Relaxed surfaces of VTa2S4Se2 (C2/m)

Miller indices refer to the conventional cell with roughly a = 17.6 Å, b = 3.4 Å, c = 8.5 Å, beta = 133.9°. A slab's termination, or an adsorbate's site, needn't be the most stable one. Unless it was free, the lattice is the bulk crystal's, which may come from another functional.

A (001) slab (16 S, 8 Se, 8 Ta and 4 V atoms), relaxed in r2SCAN+rVV10:
36
Lattice="6.9132 0 0 1.6994 9.0032 0 0 0 23.9388" pbc="T T F"
S 1.727 0.886 7.446
S 5.184 0.886 7.446
Se 3.447 4.029 7.437
Se 6.903 4.029 7.437
S 1.698 7.03 7.541
S 5.155 7.03 7.541
Ta 1.75 2.71 8.855
Ta 5.207 2.71 8.855
V 1.698 8.999 8.976
V 5.155 8.999 8.976
Ta 3.405 6.291 9.081
Ta 6.862 6.291 9.081
S 3.458 1.978 10.394
S 6.915 1.978 10.394
Se 1.71 4.974 10.493
Se 5.166 4.974 10.493
S 3.428 8.108 10.499
S 6.885 8.108 10.499
Se 1.729 1.202 13.446
Se 5.186 1.202 13.446
S 1.71 7.071 13.44
S 5.167 7.071 13.44
S 3.437 4.198 13.545
S 6.894 4.198 13.545
Ta 1.733 8.888 14.858
Ta 5.19 8.888 14.858
V 3.44 6.18 14.963
V 6.896 6.18 14.963
Ta 1.689 3.466 15.084
Ta 5.145 3.466 15.084
S 3.44 8.15 16.398
S 6.896 8.15 16.398
Se 3.449 2.147 16.501
Se 6.905 2.147 16.501
S 1.712 5.289 16.493
S 5.169 5.289 16.493
